Relaxed point defects in K2SrNb6Cl18 (R-3)

Each is one defect in a periodic cell, named by the atoms that it adds and removes. Nearby atoms may have rearranged, and its site needn't be the most stable one. Unless it was free, the lattice is the bulk crystal's, which may come from another functional.

One interstitial Cl atom (Cl55K6Nb18Sr3, charge -3), loosely relaxed in r2SCAN:
82
Lattice="-4.6981 2.7124 8.7086 -9.3962 5.4249 -8.7086 -14.0943 -8.1373 0" pbc="T T T"
K -18.714 0.072 -7.256
Cl -12.286 2.086 -7.28
Cl -21.645 -0.791 -7.097
Cl -15.535 0.978 -7.106
Nb -13.164 3.817 -5.695
Nb -13.613 0.975 -5.517
Nb -15.879 2.842 -5.492
Cl -10.952 3.837 -4.568
Cl -21.532 -3.35 -4.44
Cl -18.348 -2.029 -4.41
Cl -11.485 0.436 -4.369
Cl -20.747 0.77 -4.373
Cl -7.913 1.409 -4.435
Cl -14.73 -0.793 -4.217
Cl -17.385 1.398 -4.186
Cl -23.409 -0.699 -3.756
Nb -17.161 -5.656 -3.184
Nb -19.462 -3.877 -3.205
Nb -5.766 1.401 -3.201
Nb -12.448 2.398 -3.212
Nb -14.689 4.25 -3.192
Nb -15.174 1.364 -3.071
Cl -15.026 -5.879 -1.65
Cl -20.38 -1.886 -1.725
Cl -7.033 -0.332 -1.667
Cl -10.245 2.171 -1.743
Cl -15.409 6.298 -1.724
K -13.966 -2.654 -1.62
Cl -10.914 -1.799 -1.591
Cl -25.826 -0.273 -1.597
Cl -19.637 2.321 -1.577
Cl -12.776 4.26 -1.598
Cl -17.611 -3.838 -1.531
Cl -16.414 -0.344 -1.495
Cl -4.008 0.885 -1.541
Cl -6.707 2.998 -1.538
Cl -13.349 0.874 -1.446
Cl -16.001 3.046 -1.426
K -9.506 5.403 -1.379
Cl -22.741 1.138 -1.255
Sr -18.893 -0.053 -0.062
Sr -9.372 0.002 0.035
Sr -14.08 -7.946 0.177
Cl -15.011 -3.645 1.117
Cl -2.711 -0.292 1.075
Cl -21.511 -3.008 1.443
Cl -24.219 -0.907 1.411
Cl -10.609 3.828 1.41
K -18.173 -5.439 1.451
Cl -5.646 -1.083 1.451
K -14.142 2.662 1.517
Cl -13.21 5.872 1.54
Cl -17.864 -2.182 1.631
Cl -14.794 -0.535 1.648
Cl -7.853 1.869 1.629
Cl -12.042 -2.941 1.688
Cl -21.177 0.331 1.651
Cl -11.693 0.424 1.692
Cl -17.497 1.675 1.735
Cl -8.66 -2.268 1.76
Cl -15.302 -6.246 2.37
Nb -13.567 -4.4 3.111
Nb -15.645 -2.364 3.133
Nb -22.471 -1.413 3.105
Nb -8.765 3.854 3.101
Nb -11.065 5.633 3.07
Nb -13.02 -1.309 3.245
Cl -4.173 0.568 4.14
Cl -17.145 -4.034 4.273
Cl -20.315 -1.443 4.32
Cl -9.876 2.022 4.331
Cl -6.697 3.31 4.337
Cl -16.845 -0.585 4.419
Cl -7.417 -0.607 4.385
Cl -13.578 0.812 4.431
Cl -10.859 -1.278 4.474
Nb -15.021 -3.986 5.62
Nb -12.427 -2.845 5.597
Nb -14.711 -1.072 5.583
Cl -16.127 -2.347 7.17
Cl -12.859 -1.017 7.262
K -9.243 0.1 7.264

One interstitial Cl atom (Cl55K6Nb18Sr3, charge -2, atomic moments summing to 0.9 μB), loosely relaxed in r2SCAN:
82
Lattice="-4.6981 2.7124 8.7086 -9.3962 5.4249 -8.7086 -14.0943 -8.1373 0" pbc="T T T"
K -18.712 0.081 -7.291
Cl -12.282 2.088 -7.264
Cl -21.631 -0.792 -7.09
Cl -15.529 0.981 -7.09
Nb -13.16 3.821 -5.691
Nb -13.607 0.968 -5.513
Nb -15.884 2.843 -5.484
Cl -10.947 3.841 -4.576
Cl -21.55 -3.334 -4.442
Cl -18.35 -2.008 -4.409
Cl -11.481 0.435 -4.364
Cl -20.74 0.764 -4.371
Cl -7.933 1.404 -4.429
Cl -14.732 -0.793 -4.218
Cl -17.389 1.399 -4.184
Cl -23.424 -0.693 -3.76
Nb -17.142 -5.658 -3.203
Nb -19.472 -3.859 -3.225
Nb -5.776 1.383 -3.22
Nb -12.441 2.403 -3.226
Nb -14.693 4.262 -3.194
Nb -15.179 1.364 -3.078
Cl -15.033 -5.875 -1.657
Cl -20.382 -1.895 -1.726
Cl -7.027 -0.33 -1.671
Cl -10.252 2.182 -1.746
Cl -15.409 6.296 -1.727
Cl -17.616 -3.838 -1.569
K -13.959 -2.653 -1.601
Cl -10.912 -1.801 -1.59
Cl -25.827 -0.277 -1.585
Cl -4.004 0.884 -1.578
Cl -19.635 2.323 -1.575
Cl -6.705 2.994 -1.575
Cl -12.774 4.266 -1.62
Cl -16.409 -0.334 -1.499
Cl -13.345 0.881 -1.47
Cl -15.999 3.047 -1.44
K -9.508 5.418 -1.368
Cl -22.733 1.125 -1.274
Sr -18.894 -0.049 -0.064
Sr -9.377 -0.003 0.033
Sr -14.074 -7.943 0.179
Cl -15.023 -3.655 1.134
Cl -2.72 -0.295 1.07
K -18.127 -5.425 1.43
Cl -21.516 -3.005 1.48
Cl -5.647 -1.083 1.471
Cl -24.227 -0.908 1.45
K -14.147 2.64 1.522
Cl -10.608 3.83 1.452
Cl -13.208 5.863 1.548
Cl -17.877 -2.184 1.627
Cl -14.793 -0.555 1.648
Cl -7.857 1.878 1.629
Cl -12.04 -2.945 1.683
Cl -21.186 0.331 1.653
Cl -11.696 0.422 1.689
Cl -17.497 1.679 1.739
Cl -8.651 -2.268 1.768
Cl -15.281 -6.264 2.363
Nb -13.545 -4.401 3.111
Nb -15.671 -2.364 3.139
Nb -22.464 -1.394 3.122
Nb -8.756 3.838 3.123
Nb -11.087 5.637 3.093
Nb -13.011 -1.314 3.243
Cl -4.173 0.569 4.137
Cl -17.162 -4.026 4.287
Cl -20.301 -1.434 4.317
Cl -9.88 2.003 4.328
Cl -6.681 3.298 4.338
Cl -16.843 -0.575 4.418
Cl -7.421 -0.606 4.387
Cl -13.581 0.804 4.428
Cl -10.86 -1.275 4.476
Nb -15.043 -3.99 5.629
Nb -12.415 -2.847 5.593
Nb -14.715 -1.073 5.588
Cl -16.124 -2.348 7.181
Cl -12.86 -1.025 7.26
K -9.247 0.094 7.268

K in place of one Sr atom (Cl54K7Nb18Sr2, charge -1), relaxed in r2SCAN:
81
Lattice="-4.6981 2.7124 8.7086 -9.3962 5.4249 -8.7086 -14.0943 -8.1373 0" pbc="T T T"
K -18.791 -0.015 -7.308
Cl -15.332 1.126 -7.212
Cl -12.16 2.473 -7.181
Nb -13.478 1.146 -5.554
Nb -15.813 2.908 -5.551
Nb -13.115 4.072 -5.528
Cl -21.554 -3.345 -4.363
Cl -18.373 -1.998 -4.429
Cl -23.856 -0.696 -4.416
Cl -14.569 -0.742 -4.381
Cl -11.383 0.607 -4.361
Cl -20.681 0.66 -4.353
Cl -17.321 1.339 -4.383
Cl -7.875 1.358 -4.282
Cl -10.958 4.041 -4.32
Nb -17.084 -5.604 -3.178
Nb -19.443 -3.849 -3.188
Nb -15.164 1.331 -3.176
Nb -12.468 2.476 -3.154
Nb -5.699 1.384 -3.129
Nb -14.822 4.247 -3.139
Cl -14.964 -5.734 -1.735
Cl -20.319 -1.864 -1.678
Cl -25.664 -0.405 -1.745
Cl -16.427 -0.428 -1.667
Cl -15.745 6.135 -1.666
Cl -17.582 -3.797 -1.552
Cl -10.896 -1.889 -1.636
Cl -6.96 -0.345 -1.575
Cl -10.315 2.246 -1.628
Cl -19.638 2.28 -1.628
Cl -13.376 0.832 -1.521
Cl -22.681 0.892 -1.534
Cl -3.889 0.933 -1.495
Cl -16.117 2.897 -1.511
Cl -6.644 3.006 -1.496
Cl -12.956 4.251 -1.49
K -9.42 5.429 -1.471
K -14.076 -2.719 -1.449
Sr -18.796 -0.009 -0.014
Sr -9.391 0.007 0.004
K -14.112 2.717 1.443
K -18.772 -5.428 1.458
Cl -15.229 -4.252 1.481
Cl -21.543 -3.008 1.487
Cl -12.069 -2.899 1.504
Cl -24.298 -0.934 1.485
Cl -5.508 -0.891 1.526
Cl -14.81 -0.833 1.512
Cl -10.604 3.796 1.542
Cl -8.551 -2.28 1.621
Cl -17.872 -2.247 1.617
Cl -21.228 0.342 1.565
Cl -17.294 1.888 1.627
Cl -12.441 -6.136 1.66
Cl -11.759 0.426 1.657
Cl -2.526 0.407 1.737
Cl -7.869 1.861 1.669
Cl -13.223 5.732 1.724
Nb -13.365 -4.247 3.132
Nb -15.719 -2.476 3.145
Nb -22.488 -1.386 3.118
Nb -13.022 -1.331 3.167
Nb -8.745 3.847 3.178
Nb -11.103 5.603 3.167
Cl -17.23 -4.039 4.311
Cl -20.312 -1.36 4.271
Cl -7.506 -0.661 4.347
Cl -16.805 -0.606 4.35
Cl -10.866 -1.34 4.375
Cl -13.619 0.742 4.372
Cl -4.332 0.696 4.409
Cl -9.814 1.996 4.419
Cl -6.633 3.343 4.353
Nb -15.074 -4.071 5.519
Nb -12.375 -2.908 5.543
Nb -14.711 -1.145 5.544
Cl -16.029 -2.471 7.171
Cl -12.858 -1.126 7.204
K -9.395 0.014 7.3
K -4.697 2.714 8.706

K in place of one Nb atom (Cl54K7Nb17Sr3, charge -2), loosely relaxed in r2SCAN:
81
Lattice="-4.6981 2.7124 8.7086 -9.3962 5.4249 -8.7086 -14.0943 -8.1373 0" pbc="T T T"
Sr -23.43 -2.746 -8.61
K -18.77 -0.067 -7.326
Cl -15.307 1.173 -7.199
Cl -12.12 2.453 -7.179
Nb -13.456 1.148 -5.545
Nb -15.764 2.956 -5.531
Nb -13.033 4.047 -5.517
Cl -18.595 -1.871 -4.91
Cl -21.526 -3.361 -4.385
Cl -14.587 -0.708 -4.377
Cl -11.377 0.57 -4.354
Cl -17.311 1.438 -4.36
Cl -23.987 -0.619 -4.323
Cl -20.808 0.681 -4.295
Cl -7.815 1.455 -4.296
Cl -10.88 3.967 -4.323
Cl -16.046 -3.867 -3.969
Nb -15.161 1.352 -3.167
Nb -17.11 -5.934 -3.102
Nb -5.596 1.325 -3.118
Nb -12.427 2.439 -3.144
Nb -14.711 4.256 -3.128
K -19.257 -2.982 -2.432
Cl -14.783 -6.185 -1.784
Cl -10.974 -1.795 -1.725
Cl -6.958 -0.525 -1.654
Cl -16.514 -0.413 -1.703
Cl -25.845 -0.259 -1.687
Cl -3.831 0.413 -1.62
Cl -10.318 2.152 -1.642
Cl -19.726 2.402 -1.632
Cl -15.519 6.177 -1.571
Cl -13.397 0.827 -1.516
Cl -22.893 1.128 -1.48
Cl -16.067 2.954 -1.502
Cl -12.85 4.227 -1.485
K -9.205 5.11 -1.483
Cl -6.593 2.785 -1.397
K -14.423 -2.988 -1.343
Cl -20.916 -1.193 -1.184
Cl -17.337 -4.504 -1.021
Sr -9.31 -0.046 -0.079
Sr -18.836 0.169 0.055
Cl -24.152 -1.118 1.22
Cl -14.829 -0.832 1.428
K -4.891 2.604 1.371
Cl -15.309 -4.266 1.527
Cl -21.42 -3.065 1.541
Cl -12.129 -2.963 1.501
Cl -5.419 -0.86 1.542
Cl -10.623 3.8 1.521
Cl -17.897 -2.16 1.558
Cl -11.748 0.333 1.563
Cl -7.93 1.76 1.644
Cl -17.22 1.949 1.645
K -13.835 2.793 1.615
Cl -13.199 5.838 1.602
Cl -12.579 -6.19 1.665
Cl -8.509 -2.242 1.662
Cl -21.06 0.392 1.747
Cl -2.365 0.364 1.696
Nb -22.539 -1.435 3.043
Nb -15.793 -2.406 3.097
Nb -13.068 -1.321 3.112
Nb -8.734 3.797 3.15
Nb -10.97 5.704 3.143
Nb -13.47 -4.219 3.173
Cl -17.331 -3.931 4.269
Cl -10.918 -1.348 4.328
Cl -16.864 -0.501 4.253
Cl -13.637 0.793 4.265
Cl -9.903 1.939 4.305
Cl -6.6 3.186 4.267
Cl -7.397 -0.575 4.385
Cl -4.181 0.69 4.412
Nb -15.208 -3.939 5.519
Nb -12.476 -2.833 5.541
Nb -14.789 -1.035 5.476
Cl -16.16 -2.293 7.118
K -9.337 0.02 7.142
Cl -12.956 -1.012 7.15

K in place of one Nb atom (Cl54K7Nb17Sr3, charge -4), relaxed in r2SCAN:
81
Lattice="-4.6981 2.7124 8.7086 -9.3962 5.4249 -8.7086 -14.0943 -8.1373 0" pbc="T T T"
Sr -9.327 5.367 -8.583
Cl -15.33 1.166 -7.227
Cl -12.135 2.445 -7.222
K -18.712 -0.322 -7.075
Cl -21.952 -0.783 -7.035
Nb -13.48 1.169 -5.555
Nb -15.765 2.97 -5.564
Nb -13.057 4.047 -5.553
Cl -21.684 -3.4 -4.521
Cl -18.259 -1.949 -4.519
Cl -11.405 0.592 -4.355
Cl -7.888 1.286 -4.439
Cl -17.316 1.478 -4.352
Cl -14.608 -0.667 -4.339
Cl -23.973 -0.619 -4.31
Cl -20.78 0.652 -4.283
Cl -10.911 3.984 -4.339
Nb -5.639 1.406 -3.268
Nb -17.035 -5.844 -3.148
Nb -15.169 1.412 -3.137
Nb -12.454 2.47 -3.146
Nb -14.722 4.284 -3.131
K -19.653 -3.147 -2.471
Cl -10.962 -1.786 -1.732
Cl -7.005 -0.561 -1.71
Cl -25.828 -0.277 -1.66
Cl -10.327 2.19 -1.652
Cl -14.792 -6.139 -1.647
Cl -16.499 -0.318 -1.634
Cl -19.717 2.396 -1.623
Cl -15.542 6.255 -1.606
K -14.401 -2.893 -1.544
Cl -3.925 0.687 -1.497
Cl -13.399 0.869 -1.473
Cl -22.905 1.162 -1.453
Cl -16.075 3.021 -1.457
Cl -12.856 4.267 -1.481
Cl -6.795 2.693 -1.428
Cl -17.276 -4.148 -1.261
K -9.431 5.268 -1.284
Cl -20.988 -1.178 -1.13
Sr -9.273 -0.007 -0.106
Sr -18.864 0.14 0.07
K -4.836 2.651 1.112
Cl -24.149 -0.982 1.43
Cl -14.8 -0.858 1.424
Cl -15.278 -4.263 1.508
Cl -12.086 -2.991 1.495
Cl -5.422 -0.867 1.47
K -13.921 2.706 1.49
Cl -10.567 3.777 1.474
Cl -13.235 5.738 1.502
Cl -21.441 -3.043 1.586
Cl -17.872 -2.182 1.551
Cl -8.524 -2.237 1.632
Cl -11.713 0.319 1.563
Cl -2.357 0.376 1.676
Cl -7.862 1.717 1.665
Cl -17.245 1.928 1.653
Cl -21.017 0.363 1.832
Nb -15.773 -2.423 3.103
Nb -13.034 -1.351 3.107
Nb -13.445 -4.227 3.174
Nb -8.704 3.754 3.167
Nb -11.028 5.595 3.157
Nb -22.503 -1.553 3.308
Cl -16.852 -0.506 4.238
Cl -13.631 0.758 4.247
Cl -17.326 -3.948 4.268
Cl -10.886 -1.37 4.332
Cl -6.588 3.147 4.326
Cl -7.402 -0.568 4.366
Cl -4.197 0.697 4.37
Cl -9.867 1.919 4.36
Cl -20.232 -1.491 4.469
Nb -15.204 -3.933 5.523
Nb -12.463 -2.841 5.536
Nb -14.789 -1.051 5.476
Cl -16.183 -2.29 7.115
Cl -12.955 -1.027 7.141
K -9.315 0.155 7.184

K in place of one Nb atom (Cl54K7Nb17Sr3, charge -1, atomic moments summing to 0.8 μB), loosely relaxed in r2SCAN:
81
Lattice="-4.6981 2.7124 8.7086 -9.3962 5.4249 -8.7086 -14.0943 -8.1373 0" pbc="T T T"
Sr -23.421 -2.75 -8.612
K -18.779 0.039 -7.36
Cl -15.312 1.174 -7.198
Cl -12.121 2.45 -7.179
Nb -13.459 1.147 -5.543
Nb -15.767 2.959 -5.53
Nb -13.036 4.046 -5.518
Cl -18.644 -1.873 -4.985
Cl -21.499 -3.378 -4.386
Cl -14.587 -0.713 -4.375
Cl -11.377 0.571 -4.354
Cl -17.314 1.437 -4.362
Cl -23.98 -0.635 -4.327
Cl -20.805 0.674 -4.289
Cl -7.772 1.459 -4.286
Cl -10.88 3.964 -4.329
Cl -16.081 -3.875 -3.994
Nb -15.165 1.351 -3.17
Nb -17.057 -5.931 -3.069
Nb -5.599 1.31 -3.063
Nb -12.429 2.438 -3.144
Nb -14.714 4.256 -3.128
K -19.176 -2.898 -2.441
Cl -14.769 -6.18 -1.797
Cl -10.978 -1.804 -1.716
Cl -16.532 -0.436 -1.718
Cl -25.843 -0.285 -1.689
Cl -6.939 -0.489 -1.627
Cl -3.818 0.45 -1.585
Cl -10.305 2.165 -1.641
Cl -19.737 2.376 -1.625
K -9.301 5.169 -1.604
Cl -15.528 6.19 -1.577
Cl -13.4 0.825 -1.516
Cl -22.888 1.111 -1.477
Cl -16.069 2.951 -1.5
Cl -12.852 4.227 -1.483
Cl -6.552 2.835 -1.424
K -14.306 -2.915 -1.316
Cl -20.952 -1.269 -1.129
Cl -17.311 -4.494 -1.034
Sr -9.342 -0.043 -0.061
Sr -18.842 0.15 0.05
Cl -24.17 -1.127 1.201
Cl -14.832 -0.84 1.431
K -4.796 2.572 1.398
Cl -15.299 -4.271 1.52
Cl -12.124 -2.961 1.51
Cl -5.422 -0.854 1.543
K -13.983 2.719 1.514
Cl -21.415 -3.052 1.585
Cl -17.908 -2.185 1.556
Cl -11.753 0.358 1.586
Cl -7.914 1.799 1.637
Cl -17.236 1.939 1.643
Cl -10.625 3.779 1.563
Cl -13.192 5.812 1.608
Cl -12.57 -6.204 1.671
Cl -8.509 -2.224 1.663
Cl -21.077 0.394 1.736
Cl -2.359 0.36 1.689
Nb -22.531 -1.392 2.999
Nb -15.792 -2.421 3.099
Nb -13.072 -1.324 3.123
Nb -8.726 3.791 3.148
Nb -11.009 5.718 3.103
Nb -13.467 -4.228 3.175
Cl -17.326 -3.958 4.262
Cl -10.923 -1.346 4.341
Cl -16.873 -0.522 4.256
Cl -13.649 0.791 4.272
Cl -9.893 1.962 4.318
Cl -6.608 3.21 4.276
Cl -7.402 -0.574 4.389
Cl -4.184 0.691 4.41
Nb -15.203 -3.956 5.518
Nb -12.479 -2.842 5.545
Nb -14.793 -1.047 5.479
Cl -16.158 -2.313 7.119
Cl -12.956 -1.013 7.149
K -9.351 -0.034 7.224

K in place of one Nb atom (Cl54K7Nb17Sr3, charge -3, atomic moments summing to 0.9 μB), loosely relaxed in r2SCAN:
81
Lattice="-4.6981 2.7124 8.7086 -9.3962 5.4249 -8.7086 -14.0943 -8.1373 0" pbc="T T T"
Sr -9.321 5.368 -8.583
Cl -15.335 1.168 -7.188
Cl -12.147 2.449 -7.193
K -18.736 -0.351 -7.073
Nb -13.478 1.156 -5.541
Nb -15.781 2.974 -5.541
Nb -13.046 4.058 -5.535
Cl -21.683 -3.4 -4.525
Cl -18.265 -1.951 -4.516
Cl -11.398 0.583 -4.356
Cl -7.883 1.285 -4.435
Cl -14.607 -0.69 -4.347
Cl -23.976 -0.629 -4.315
Cl -20.794 0.659 -4.276
Cl -17.33 1.469 -4.348
Cl -10.895 3.985 -4.344
Nb -5.651 1.391 -3.26
Nb -15.171 1.392 -3.163
Nb -12.439 2.471 -3.162
Nb -14.726 4.299 -3.152
Nb -17.02 -5.852 -3.138
K -19.651 -3.147 -2.457
Cl -14.775 -6.144 -1.651
Cl -10.959 -1.788 -1.735
Cl -7.007 -0.566 -1.701
Cl -25.82 -0.275 -1.664
Cl -10.337 2.191 -1.662
Cl -16.488 -0.311 -1.646
Cl -19.722 2.41 -1.615
Cl -15.543 6.24 -1.61
K -14.412 -2.912 -1.534
Cl -3.929 0.686 -1.494
Cl -13.397 0.869 -1.511
Cl -22.904 1.159 -1.452
Cl -16.069 3.012 -1.504
Cl -12.86 4.267 -1.514
Cl -6.804 2.686 -1.433
Cl -17.27 -4.155 -1.254
K -9.406 5.258 -1.271
Cl -20.989 -1.165 -1.134
Sr -9.273 -0.002 -0.103
Sr -18.867 0.137 0.07
K -4.845 2.665 1.107
Cl -24.146 -0.986 1.434
Cl -14.803 -0.852 1.419
Cl -15.282 -4.269 1.507
Cl -12.101 -2.982 1.515
Cl -5.427 -0.864 1.514
K -13.892 2.706 1.503
Cl -10.564 3.773 1.476
Cl -13.24 5.73 1.489
Cl -21.44 -3.042 1.586
Cl -17.866 -2.18 1.551
Cl -8.519 -2.235 1.649
Cl -11.723 0.316 1.561
Cl -17.245 1.943 1.649
Cl -12.562 -6.199 1.676
Cl -2.362 0.366 1.684
Cl -7.86 1.715 1.666
Cl -21.017 0.373 1.833
Nb -15.775 -2.424 3.09
Nb -13.05 -1.337 3.112
Nb -13.456 -4.232 3.176
Nb -8.699 3.752 3.168
Nb -11.035 5.595 3.153
Nb -22.499 -1.542 3.295
Cl -16.833 -0.501 4.229
Cl -13.628 0.778 4.247
Cl -17.315 -3.944 4.269
Cl -10.906 -1.361 4.335
Cl -6.584 3.138 4.321
Cl -7.412 -0.554 4.365
Cl -4.187 0.712 4.376
Cl -9.868 1.917 4.356
Cl -20.24 -1.484 4.465
Nb -15.195 -3.942 5.519
Nb -12.466 -2.839 5.55
Nb -14.773 -1.041 5.47
Cl -16.159 -2.29 7.1
Cl -12.954 -1.019 7.145
K -9.328 0.17 7.165

K in place of one Cl atom (Cl53K7Nb18Sr3, charge +2), relaxed in r2SCAN:
81
Lattice="-4.6981 2.7124 8.7086 -9.3962 5.4249 -8.7086 -14.0943 -8.1373 0" pbc="T T T"
K -18.67 0.173 -7.249
Cl -15.369 1.223 -7.166
Cl -12.15 2.434 -7.229
Nb -13.008 4.104 -5.592
Nb -13.496 1.207 -5.531
Nb -15.76 3.076 -5.547
Cl -20.86 0.482 -4.499
Cl -18.486 -2.052 -4.429
Cl -24.087 -0.696 -4.416
Cl -10.837 4.042 -4.421
Cl -21.642 -3.497 -4.34
Cl -14.656 -0.59 -4.287
Cl -11.411 0.615 -4.345
Cl -17.31 1.599 -4.315
Cl -7.858 1.193 -4.126
Nb -17.258 -5.596 -3.259
Nb -19.519 -3.897 -3.155
Nb -12.382 2.574 -3.188
Nb -14.645 4.44 -3.188
Nb -15.149 1.549 -3.137
Nb -5.696 1.27 -3.044
Cl -19.682 2.159 -1.764
Cl -20.371 -1.946 -1.672
Cl -10.7 -1.822 -1.73
Cl -10.238 2.312 -1.678
Cl -17.536 -3.825 -1.566
Cl -25.981 -0.178 -1.617
Cl -16.435 -0.14 -1.575
Cl -22.77 0.838 -1.614
Cl -12.764 4.424 -1.565
Cl -6.825 -0.454 -1.495
Cl -3.761 0.96 -1.46
Cl -13.35 1.077 -1.466
Cl -16.004 3.217 -1.498
K -9.409 5.431 -1.49
K -13.787 -1.949 -1.42
Cl -6.619 2.918 -1.429
Sr -18.9 0.002 -0.01
Sr -9.303 0.085 -0.037
Sr -13.872 7.466 0.531
Cl -12.816 -6.281 1.395
K -18.784 -5.416 1.448
Cl -15.428 -4.246 1.423
Cl -12.188 -3.072 1.382
Cl -14.856 -0.857 1.449
K -14.371 2.341 1.447
Cl -21.617 -3.037 1.504
Cl -24.481 -1.088 1.513
Cl -5.387 -0.794 1.492
Cl -11.766 0.246 1.499
Cl -2.262 0.345 1.54
Cl -17.961 -2.189 1.648
Cl -8.492 -2.128 1.642
Cl -21.396 0.298 1.555
Cl -10.627 3.632 1.63
Cl -17.459 1.89 1.676
Cl -7.802 1.852 1.736
Cl -13.351 5.218 1.921
Nb -13.024 -1.427 3.049
Nb -13.548 -4.312 3.055
Nb -15.796 -2.431 3.104
Nb -22.586 -1.42 3.105
Nb -8.754 3.762 3.193
Nb -11.138 5.418 3.265
Cl -10.861 -1.535 4.207
Cl -13.496 0.679 4.245
Cl -17.347 -3.941 4.321
Cl -20.363 -1.377 4.335
Cl -16.779 -0.525 4.337
Cl -4.105 0.809 4.266
Cl -7.342 -0.425 4.355
Cl -6.594 3.393 4.428
Cl -9.76 1.916 4.482
Nb -12.398 -3.006 5.438
Nb -15.139 -4.007 5.479
Nb -14.651 -1.112 5.458
K -18.791 -3.389 6.995
Cl -6.025 1.075 7.035
Cl -12.78 -1.181 7.076
Cl -15.959 -2.345 7.18
K -9.324 -0.142 7.302

K in place of one Cl atom (Cl53K7Nb18Sr3, charge -2), relaxed in r2SCAN:
81
Lattice="-4.6981 2.7124 8.7086 -9.3962 5.4249 -8.7086 -14.0943 -8.1373 0" pbc="T T T"
K -18.799 0.095 -7.275
Cl -15.324 1.231 -7.223
Cl -12.117 2.462 -7.241
Nb -13.009 4.086 -5.561
Nb -13.473 1.217 -5.549
Nb -15.726 3.041 -5.55
Cl -18.495 -1.991 -4.444
Cl -24.081 -0.653 -4.354
Cl -20.944 0.51 -4.385
Cl -10.853 4.025 -4.356
Cl -21.651 -3.466 -4.333
Cl -14.611 -0.597 -4.302
Cl -11.405 0.619 -4.33
Cl -17.278 1.555 -4.326
Cl -7.884 1.201 -4.179
Nb -17.597 -5.566 -3.531
Nb -19.528 -3.831 -3.107
Nb -15.125 1.521 -3.114
Nb -12.4 2.541 -3.131
Nb -14.644 4.384 -3.134
Nb -5.737 1.218 -3.031
Cl -10.836 -1.796 -1.709
Cl -19.739 2.191 -1.656
Cl -20.359 -1.85 -1.589
Cl -26.114 -0.164 -1.626
Cl -16.456 -0.191 -1.61
Cl -10.241 2.272 -1.636
Cl -17.525 -3.843 -1.516
K -23.446 -2.699 -1.454
Cl -6.889 -0.535 -1.464
Cl -3.781 0.871 -1.451
Cl -12.774 4.378 -1.477
K -13.953 -2.094 -1.413
Cl -22.898 0.896 -1.4
Cl -13.356 0.998 -1.412
Cl -6.664 2.924 -1.428
Cl -16.016 3.157 -1.444
Sr -18.856 0.035 0.019
Sr -9.331 0.027 -0.023
Sr -13.885 7.564 0.549
K -18.748 -5.369 1.287
Cl -15.349 -4.188 1.253
Cl -21.608 -3.022 1.425
Cl -12.159 -3.041 1.39
Cl -14.829 -0.786 1.426
Cl -12.772 -6.273 1.482
Cl -24.451 -1.039 1.478
Cl -5.368 -0.805 1.492
Cl -17.941 -2.18 1.596
Cl -11.714 0.266 1.597
Cl -21.25 0.435 1.589
Cl -2.258 0.384 1.621
Cl -7.746 1.769 1.648
K -14.172 2.4 1.556
Cl -10.642 3.669 1.57
Cl -8.5 -2.163 1.67
Cl -17.352 1.913 1.662
Cl -13.299 5.333 1.906
Nb -13.584 -4.267 3.049
Nb -15.763 -2.45 3.043
Nb -13.06 -1.444 3.096
Nb -22.513 -1.349 3.055
Nb -8.726 3.702 3.115
Nb -10.981 5.444 3.342
Cl -17.294 -4.002 4.216
Cl -10.927 -1.566 4.318
Cl -16.815 -0.575 4.313
Cl -13.547 0.659 4.313
Cl -4.119 0.763 4.329
Cl -6.55 3.329 4.33
Cl -20.301 -1.355 4.354
Cl -7.334 -0.482 4.384
Cl -9.785 1.869 4.438
Nb -14.732 -1.141 5.51
Nb -15.176 -3.972 5.558
Nb -12.521 -3.008 5.561
K -19.06 -3.437 6.65
Cl -6.041 1.017 7.096
Cl -16.165 -2.321 7.211
Cl -12.899 -1.163 7.211
K -9.289 -0.025 7.283
